Relaxed structures: amorphous Sb36Ge28Se36

A learned potential made each cell by melting and quenching, and DFT then relaxed it at 0 K.

A cell of the glass, with its volume free (28 Ge, 36 Sb and 36 Se atoms), relaxed in r2SCAN+rVV10:
100
Lattice="14.2461 0 0 0 14.2461 0 0 0 14.2461" pbc="T T T"
Sb 4.127 4.463 0.011
Se 7.635 2.582 0.12
Sb 10.678 0.269 0.231
Sb 11.928 11.488 0.22
Sb 8.963 10.898 0.283
Sb 0.931 11.718 0.347
Ge 5.526 11.932 0.511
Sb 8.295 5.037 0.901
Se 13.74 0.571 1.08
Se 9.33 8.281 1.232
Sb 3.141 2.096 1.37
Se 13.794 7.953 1.382
Ge 3.339 8.796 1.436
Sb 12.456 5.152 1.619
Se 5.701 8.576 1.553
Se 3.312 11.254 1.6
Ge 5.891 5.019 2.102
Ge 6.259 1.358 2.174
Se 10.843 3.025 2.183
Ge 12.751 9.892 2.232
Se 0.384 4.022 2.665
Se 8.496 0.51 3.038
Sb 1.987 7.09 3.015
Sb 13.441 1.835 3.433
Ge 5.832 7.083 3.45
Se 7.796 11.04 3.533
Se 0.343 10.829 3.595
Se 6.059 3.276 3.7
Se 11.694 13.216 3.771
Se 11.514 6.142 3.859
Se 10.944 9.403 3.861
Ge 7.288 13.193 4.335
Se 4.955 13.822 4.284
Sb 10.027 4.095 4.422
Se 7.826 7.421 4.662
Sb 1.798 1.31 4.862
Se 3.971 6.948 4.874
Ge 13.427 12.31 5.098
Ge 10.223 11.579 5.19
Sb 1.089 8.476 5.36
Ge 12.606 8.734 5.533
Ge 7.897 9.703 5.748
Se 11.713 2.919 5.997
Se 1.004 5.909 6.201
Se 5.557 10.208 6.302
Ge 0.942 13.503 6.342
Ge 5.405 0.245 6.609
Se 7.652 13.528 6.676
Se 12.349 10.821 6.771
Ge 2.311 11.461 6.936
Sb 0.613 2.817 7.042
Se 11.458 7.126 6.988
Sb 5.593 2.913 7.13
Ge 9.695 1.996 7.262
Sb 11.281 13.975 7.362
Se 8.564 5.213 7.497
Ge 6.506 6.623 7.684
Ge 13.67 6.244 7.902
Sb 13.901 0.404 8.408
Sb 3.998 13.071 8.477
Sb 3.086 3.383 8.558
Ge 5.84 9.87 8.639
Ge 0.64 11.038 8.827
Se 7.708 8.414 8.977
Se 6.887 2.041 9.206
Sb 11.325 8.592 9.332
Sb 0.007 8.44 9.399
Se 10.535 2.744 9.488
Sb 3.541 8.736 9.473
Se 10.707 12.308 9.476
Ge 9.263 4.758 9.708
Se 5.386 5.511 9.797
Sb 13.286 4.469 9.992
Sb 6.422 12.095 10.045
Sb 2.944 1.002 10.079
Ge 11.194 6.165 10.502
Sb 13.178 12.185 10.594
Ge 7.047 4.123 10.691
Sb 1.406 5.999 10.653
Ge 2.367 10.902 10.736
Ge 9.546 14.186 10.86
Sb 5.474 0.736 11.511
Sb 4.922 8.247 11.937
Se 11.802 0.405 11.995
Se 8.843 9.854 12.112
Sb 12.701 9.726 12.19
Sb 4.807 11.109 12.197
Sb 1.601 13.554 12.507
Ge 1.133 9.911 12.641
Ge 5.925 3.09 12.695
Sb 10.555 2.653 12.801
Se 11.184 6.533 12.859
Se 7.364 6.196 12.984
Se 12.852 3.705 13.062
Se 8.594 13.399 13.117
Ge 9.177 7.769 13.211
Ge 2.642 8.149 13.403
Sb 1.247 5.901 13.453
Sb 0.934 1.987 13.666
Sb 4.067 14.187 13.92

A cell of the glass, with its volume free (28 Ge, 36 Sb and 36 Se atoms), relaxed in r2SCAN+rVV10:
100
Lattice="14.1827 0 0 0 14.1827 0 0 0 14.1827" pbc="T T T"
Ge 12.613 7.823 0.623
Se 9.705 13.969 0.645
Sb 12.312 0.052 0.785
Ge 9.026 6.418 0.757
Sb 2.321 1.614 0.889
Se 9.579 4.086 0.901
Se 3.624 6.549 1.148
Sb 6.177 12.566 1.076
Ge 1.177 9.404 1.466
Se 12.51 2.513 1.609
Ge 5.252 8.695 1.82
Ge 3.596 12.519 1.791
Se 6.495 0.945 2.002
Se 10.6 7.573 2.056
Sb 6.827 3.97 2.217
Se 0.107 5.321 2.153
Sb 13.101 10.788 2.223
Se 7.181 6.618 2.311
Ge 1.619 7.116 2.379
Ge 9.02 1.15 2.616
Se 3.22 10.235 2.598
Se 4.308 3.668 3.308
Sb 0.872 0.659 3.369
Ge 7.525 10.242 3.352
Se 9.906 11.437 3.62
Ge 4.972 1.422 3.888
Ge 11.952 2.575 3.975
Se 13.012 8.948 4.053
Ge 13.438 12.845 4.051
Sb 9.926 4.326 4.332
Sb 3.236 13.596 4.259
Se 6.3 11.925 4.622
Ge 11.553 0.21 4.65
Se 2.178 7.019 4.677
Sb 8.975 13.641 4.728
Sb 5.245 7.73 4.896
Sb 0.219 3.203 5.029
Se 7.729 8.688 5.41
Sb 1.13 9.394 5.449
Se 11.255 6.318 5.5
Se 6.145 1.444 5.965
Sb 10.858 10.299 5.953
Sb 3.269 4.329 6.214
Se 4.061 9.497 6.455
Sb 13.332 11.794 6.527
Se 9.599 3.294 6.719
Ge 6.864 10.709 6.782
Ge 13.987 5.313 6.99
Sb 5.653 5.795 7.062
Ge 4.101 1.923 7.168
Sb 12.162 0.176 7.251
Se 0.078 1.787 7.264
Se 9.157 11.748 7.334
Ge 0.207 7.779 7.387
Ge 10.585 5.317 7.538
Sb 2.324 14.064 7.672
Ge 4.288 7.819 8.221
Se 12.382 8.714 8.241
Se 4.584 12.566 8.312
Se 1.807 4.765 8.417
Se 9.022 6.834 8.551
Sb 8.695 0.357 8.684
Se 12.471 4.86 8.887
Se 5.022 2.069 9.357
Se 1.707 10.333 9.441
Sb 1.905 7.577 9.489
Ge 6.125 14.079 9.632
Sb 5.848 9.316 9.837
Se 7.922 2.595 9.89
Sb 11.637 11.814 9.851
Se 9.708 9.941 10.023
Ge 3.824 11.112 10.24
Ge 2.122 0.425 10.418
Se 5.948 5.411 10.445
Ge 13.057 7.92 10.545
Ge 8.381 5.762 10.598
Se 13.915 14.101 10.788
Sb 10.044 3.698 10.972
Sb 2.524 2.971 11.174
Sb 9.891 13.697 11.226
Sb 8.004 11.52 11.401
Ge 10.77 8.361 11.577
Sb 13.449 10.508 11.688
Ge 3.448 13.004 11.915
Sb 5.35 7.493 12.004
Sb 12.706 1.548 12.436
Sb 5.949 13.925 12.456
Sb 8.375 7.588 12.588
Sb 4.473 2.179 13.119
Sb 8.423 2.726 13.091
Se 12.469 5.972 13.123
Ge 2.463 6.749 13.071
Ge 0.754 2.821 13.235
Se 1.72 9.123 13.332
Se 11.47 9.79 13.432
Sb 6.13 4.443 13.56
Se 5.6 10.035 13.828
Ge 0.454 5.231 13.902
Sb 8.255 10.29 13.999
Sb 1.786 13.106 14.084

A cell of the glass, with its volume free (28 Ge, 36 Sb and 36 Se atoms), relaxed in r2SCAN+rVV10:
100
Lattice="14.2869 0 0 0 14.2869 0 0 0 14.2869" pbc="T T T"
Sb 12.476 5.404 0.029
Sb 6.17 8.208 0.021
Ge 8.739 7.381 0.105
Ge 1.142 8.79 0.073
Ge 10.712 12.589 0.051
Sb 2.743 5.413 0.177
Sb 6.936 10.964 0.343
Sb 2.337 11.2 0.315
Ge 13.456 1.367 0.396
Sb 3.104 2.571 0.985
Se 7.593 2.673 1.028
Se 10.479 8.788 0.997
Ge 9.44 10.877 1.258
Ge 7.517 0.246 1.522
Se 9.27 5.601 1.635
Ge 12.084 14.023 1.574
Sb 4.888 13.872 1.699
Se 13.086 10.501 1.813
Ge 0.591 2.657 1.976
Ge 13.925 4.952 2.208
Se 3.691 9.941 2.24
Sb 1.179 7.186 2.321
Sb 1.537 13.185 2.306
Se 10.759 1.377 2.724
Se 5.926 5.451 3.065
Ge 6.559 3.153 3.211
Se 7.173 8.667 3.34
Ge 5.727 11.7 3.284
Sb 13.264 12.547 3.412
Sb 13.23 8.579 3.539
Se 9.765 11.607 3.539
Ge 8.116 6.456 3.601
Ge 2.559 11.321 3.893
Sb 5.085 1.126 4.158
Se 0.5 1.597 4.182
Se 2.6 4.737 4.183
Sb 7.525 13.874 4.18
Se 8.664 3.364 4.39
Sb 12.626 5.284 4.541
Sb 3.799 7.064 4.568
Ge 8.662 9.871 4.775
Se 0.731 10.08 5.098
Sb 11.249 0.699 5.226
Ge 13.015 2.749 5.426
Se 10.467 8.486 5.382
Se 4.254 11.879 5.375
Ge 9.721 6.148 5.599
Ge 1.804 8.064 6.087
Sb 8.633 1.483 6.163
Sb 2.992 3.131 6.167
Ge 14.256 6.455 6.44
Sb 5.678 4.25 6.622
Se 7.583 10.902 6.586
Se 4.821 6.673 6.956
Se 11.535 11.414 7.038
Se 14.194 13.768 7.375
Ge 1.288 4.634 7.563
Se 13.565 3.141 7.812
Sb 8.05 5.924 7.858
Sb 12.236 7.443 7.935
Ge 11.83 13.725 7.929
Sb 1.345 11.144 8.043
Se 2.37 8.676 8.329
Ge 9.265 11.531 8.36
Se 9.511 3.827 8.526
Se 4.326 1.444 8.795
Ge 0.717 1.232 8.888
Sb 12.984 10.118 8.851
Ge 5.558 3.448 9.13
Se 5.173 12.104 9.106
Se 9.74 9.289 9.298
Se 7.982 0.394 9.693
Ge 7.814 2.766 9.854
Se 1.996 4.674 9.851
Ge 5.647 14.222 10.078
Se 12.656 6.243 10.16
Sb 4.649 5.592 10.432
Se 11.505 13.437 10.512
Se 1.361 11.938 10.562
Sb 7.629 6.614 10.667
Ge 13.374 0.764 10.858
Sb 0.654 7.095 11.217
Se 12.14 2.768 11.273
Sb 3.839 11.454 11.285
Sb 6.069 8.885 11.453
Ge 10.013 9.644 11.671
Sb 7.789 11.126 11.887
Se 8.292 3.465 12.079
Sb 10.079 6.921 12.135
Sb 12.144 11.365 12.207
Sb 2.652 1.647 12.526
Sb 4.783 13.936 12.613
Sb 0.493 4.636 12.777
Se 5.026 4.914 12.987
Se 2.959 8.021 13.026
Se 13.474 8.583 13.024
Sb 0.476 14.115 12.99
Ge 6.25 2.545 13.098
Sb 11.372 2.745 13.769
Se 8.797 14.012 13.795

A cell of the glass, with its volume free (28 Ge, 36 Sb and 36 Se atoms), relaxed in r2SCAN+rVV10:
100
Lattice="14.2925 0 0 0 14.2925 0 0 0 14.2925" pbc="T T T"
Sb 12.327 11.489 0.048
Se 4.566 1.356 0.15
Sb 11.554 2.632 0.203
Ge 0.179 9.774 0.21
Sb 7.833 6.11 0.288
Sb 13.488 14.105 0.587
Ge 6.394 8.304 0.747
Ge 2.353 2.3 0.754
Sb 10.293 7.309 1.242
Se 9.018 13.8 1.227
Sb 3.446 4.791 1.349
Sb 1.84 14.01 1.624
Ge 7.401 2.504 1.848
Sb 8.576 9.635 1.783
Sb 1.089 6.275 2.019
Se 4.376 7.729 2.025
Se 1.714 10.228 1.982
Sb 6.755 12.339 2.008
Se 13.952 4.092 2.219
Ge 9.852 2.631 2.279
Sb 11.375 11.325 2.798
Se 12.425 8.934 3.05
Ge 6.346 0.506 3.069
Se 6.532 4.295 3.192
Se 10.519 4.625 3.395
Se 4.752 11.02 3.475
Sb 10.273 0.447 3.725
Se 13.399 12.494 4.027
Se 2.994 4.251 4.107
Sb 0.23 10.127 4.152
Se 4.194 0.586 4.344
Sb 0.808 2.989 4.309
Sb 4.991 7.081 4.493
Sb 6.624 9.437 4.76
Ge 7.367 3.296 5.188
Se 13.551 6.651 5.23
Ge 4.313 12.643 5.202
Sb 7.838 0.632 5.301
Se 12.025 1.767 5.407
Ge 9.35 4.72 5.505
Sb 9.017 7.344 5.561
Se 2.706 7.828 5.561
Se 2.19 11.926 5.979
Ge 13.87 4.542 6.336
Se 5.341 3.825 6.459
Ge 11.34 3.789 6.678
Se 11.824 10.021 6.654
Sb 11.689 7.403 6.94
Ge 2.992 9.765 6.93
Se 5.826 12.373 7.028
Ge 5.459 9.98 7.136
Se 2.273 1.576 7.33
Ge 4.769 1.437 7.418
Se 9.939 13.317 7.378
Ge 12.002 0.538 7.666
Ge 8.154 7.278 8.125
Se 1.431 4.997 8.175
Sb 9.789 10.438 8.227
Se 10.532 2.473 8.553
Ge 5.889 4.551 8.727
Se 8.214 4.977 8.858
Sb 1.11 10.12 8.874
Se 13.698 8.17 9.035
Ge 6.261 8.61 9.114
Ge 1.385 2.721 9.228
Sb 4.348 6.697 9.377
Se 10.054 8.041 9.425
Ge 13.016 2.846 9.462
Se 5.571 2.4 9.787
Se 3.159 12.94 9.897
Ge 0.346 6.213 10.029
Se 7.009 12.772 10.021
Sb 0.662 13.614 10.021
Sb 9.468 13.656 9.959
Se 10.755 11.449 10.416
Se 12.734 4.963 10.68
Sb 2.87 9.259 11.093
Se 12.321 1.189 11.197
Sb 3.196 2.845 11.274
Se 13.943 11.605 11.377
Sb 7.367 9.513 11.558
Se 5.419 6.162 11.711
Ge 3.707 0.11 11.792
Ge 1.727 6.948 11.975
Sb 8.654 6.965 11.969
Sb 8.483 2.538 12.089
Sb 6.352 14.066 12.167
Ge 0.038 0.558 12.414
Ge 1.517 10.915 12.742
Ge 3.424 5.246 12.771
Se 10.239 4.313 12.946
Se 0.958 2.758 12.994
Sb 10.891 8.528 12.963
Ge 5.155 9.232 13.049
Sb 10.108 0.422 13.29
Sb 9.288 10.873 13.556
Ge 2.765 12.934 13.628
Sb 5.274 11.912 13.831
Sb 6.343 3.435 13.902
Sb 14.075 7.147 13.857

A cell of the glass, with its volume free (28 Ge, 36 Sb and 36 Se atoms), relaxed in r2SCAN+rVV10:
100
Lattice="14.3052 0 0 0 14.3052 0 0 0 14.3052" pbc="T T T"
Ge 12.532 10.97 0.192
Sb 1.938 5.274 0.844
Sb 7.166 3.446 0.862
Sb 10.036 3.57 1.018
Se 5.84 9.214 0.978
Se 7.12 12.827 1.205
Sb 4.308 1.831 1.517
Ge 0.203 3.284 1.453
Ge 8.152 9.086 1.662
Sb 1.56 0.947 1.904
Se 11.196 5.619 2.048
Sb 14.278 7.056 1.992
Sb 5.208 11.45 2.276
Sb 9.132 11.513 2.305
Se 10.341 0.08 2.419
Sb 6.113 5.589 2.532
Ge 13.342 10.632 2.525
Sb 1.417 9.394 2.785
Sb 12.825 0.535 2.978
Sb 3.525 4.172 2.984
Ge 9.497 2.18 3.247
Ge 12.762 4.055 3.295
Se 11.516 9.412 3.537
Se 8.292 7.683 3.683
Sb 5.321 0.384 3.822
Se 4.385 8.008 3.824
Ge 13.629 12.546 4.05
Se 14.162 5.863 4.275
Se 1.713 12.795 4.321
Ge 1.882 1.998 4.375
Ge 7.353 1.989 4.47
Se 6.667 11.076 4.472
Ge 6.404 8.737 4.787
Ge 6.769 4.344 4.931
Se 10.668 2.993 5.21
Ge 12.444 1.311 5.539
Sb 0.615 8.904 5.54
Se 0.112 2.733 5.815
Ge 11.079 6.154 5.76
Sb 2.831 6.926 5.824
Ge 12.243 9.698 5.809
Se 9.731 13.35 5.882
Sb 3.828 1.263 6.09
Ge 1.747 11.227 6.195
Sb 4.451 4.095 6.259
Ge 12.743 12.072 6.346
Ge 8.169 0.75 6.47
Sb 8.445 5.674 6.513
Se 6.425 8.182 7.117
Se 3.909 11.073 7.078
Se 10.878 8.366 7.151
Ge 4.065 8.675 7.546
Se 6.519 13.796 7.573
Se 1.324 5.468 7.717
Sb 11.497 14.048 7.682
Se 11.95 5.043 7.83
Se 0.34 12.268 7.798
Ge 13.486 6.979 7.969
Ge 8.058 11.763 8.147
Se 9.46 1.946 8.207
Ge 7.888 4.13 8.6
Sb 5.178 4.723 8.992
Se 2.258 1.072 9.194
Sb 0.117 2.609 9.193
Ge 2.729 5.724 9.638
Se 6.2 10.936 9.844
Ge 0.275 9.696 9.885
Se 9.598 12.744 9.93
Sb 3.27 8.294 10.131
Se 12.293 10.59 10.088
Ge 4.804 13.059 10.096
Sb 8.178 0.582 10.209
Se 13.833 7.269 10.489
Se 12.986 0.987 10.642
Sb 5.148 2.328 10.553
Sb 8.938 5.606 10.64
Sb 11.13 3.655 10.824
Sb 0.995 13.827 10.951
Ge 11.648 8.491 11.139
Sb 5.909 7.682 11.231
Sb 1.111 4.361 11.332
Se 3.087 11.751 11.421
Sb 7.373 3.658 12.226
Se 5.908 13.943 12.231
Sb 9.595 1.791 12.443
Sb 9.129 9.852 12.443
Ge 0.659 9.958 12.507
Sb 6.253 10.308 12.499
Sb 3.266 2.975 12.71
Sb 12.854 4.877 12.874
Ge 2.585 6.949 12.975
Se 2.112 0.68 13.059
Se 4.947 6.262 13.185
Ge 4.443 12.353 13.398
Se 12.901 8.789 13.473
Se 0.151 12.103 13.592
Se 13.191 2.535 13.88
Sb 10.166 12.087 13.94
Se 2.42 9.193 14.009
Se 9.155 7.896 14.163

A cell of the glass, with its volume free (28 Ge, 36 Sb and 36 Se atoms), relaxed in r2SCAN+rVV10:
100
Lattice="14.2428 0 0 0 14.2428 0 0 0 14.2428" pbc="T T T"
Se 12.931 2.47 0.206
Ge 2.405 7.696 0.382
Se 2.188 0.835 0.538
Ge 9.54 12.672 0.612
Sb 0.461 12.718 0.699
Se 5.753 0.106 0.92
Sb 9.355 8.44 1.031
Ge 8.067 0.395 1.14
Sb 7.839 4.36 1.092
Se 13.636 5.515 1.16
Ge 12.926 10.627 1.244
Ge 4.123 9.053 1.531
Se 3.165 4.028 1.639
Ge 12.459 0.373 1.655
Se 10.296 4.278 1.959
Ge 0.732 7.226 2.138
Se 10.96 11.764 2.321
Ge 5.064 12.496 2.406
Sb 6.035 7.394 2.478
Se 7.114 11.009 2.746
Ge 10.603 2.001 2.773
Ge 13.226 8.779 2.831
Ge 4.139 5.577 3.242
Sb 10.97 7.358 3.198
Se 2.66 9.934 3.241
Sb 2.062 12.502 3.264
Se 8.466 1.12 3.37
Se 13.711 0.959 4.016
Sb 1.885 1.997 4.099
Se 5.148 3.612 4.236
Ge 1.982 6.418 4.155
Se 14.062 11.88 4.64
Se 5.616 13.58 4.726
Ge 11.957 2.479 4.821
Se 12.869 4.706 4.799
Sb 9.97 9.568 4.812
Ge 14.008 9.513 5.025
Ge 6.928 11.614 5.024
Ge 0.98 4.344 5.07
Ge 6.472 7.877 5.206
Se 8.589 4.06 5.896
Sb 2.006 8.359 6.016
Sb 8.861 7.321 6.211
Se 5.618 9.96 6.214
Sb 3.377 12.722 6.165
Ge 6.244 4.322 6.27
Se 8.76 12.322 6.383
Sb 3.407 1.286 6.467
Se 5.204 6.457 6.705
Sb 12.05 9.264 6.783
Se 11.395 1.706 6.948
Se 7.023 1.21 7.307
Se 1.623 4.354 7.367
Sb 12.101 12.074 7.384
Ge 9.25 2.692 7.919
Sb 0.707 12.52 7.908
Sb 0.584 6.682 7.986
Ge 7.398 13.191 8.218
Ge 5.88 3.11 8.433
Se 10.916 5.404 8.675
Sb 8.283 8.676 8.725
Sb 5.027 11.779 8.697
Sb 4.035 8.681 8.822
Sb 0.123 0.907 9.025
Ge 2.706 1.328 9.021
Sb 10.483 11.161 9.595
Sb 6.114 7.022 9.874
Se 1.41 10.965 9.933
Sb 3.716 3.606 9.983
Se 7.567 4.069 10
Se 2.177 7.226 9.968
Se 12.774 8.33 10.144
Sb 12.654 4.182 10.243
Sb 9.237 13.64 10.153
Sb 10.291 7.278 10.373
Sb 4.262 14.002 10.537
Se 11.323 1.952 10.741
Se 6.318 10.661 10.798
Sb 7.291 1.866 11.401
Sb 12.636 10.616 11.413
Ge 2.221 12.625 11.512
Sb 14.176 14.008 11.613
Sb 7.208 12.736 12.027
Sb 4.586 2.144 12.319
Se 1.502 3.992 12.354
Se 11.621 5.085 12.43
Sb 6.036 7.599 12.818
Se 1.608 9.104 12.858
Se 5.191 5.068 13.017
Ge 10.942 1.81 13.122
Sb 13.499 6.745 13.101
Ge 0.755 1.783 13.215
Se 11.149 13.624 13.297
Sb 8.613 6.378 13.392
Se 8.48 10.997 13.517
Ge 2.358 11.278 13.612
Sb 11.694 9.038 13.692
Ge 8.533 2.285 13.775
Ge 2.984 5.324 13.898
Se 4.682 10.799 14.239
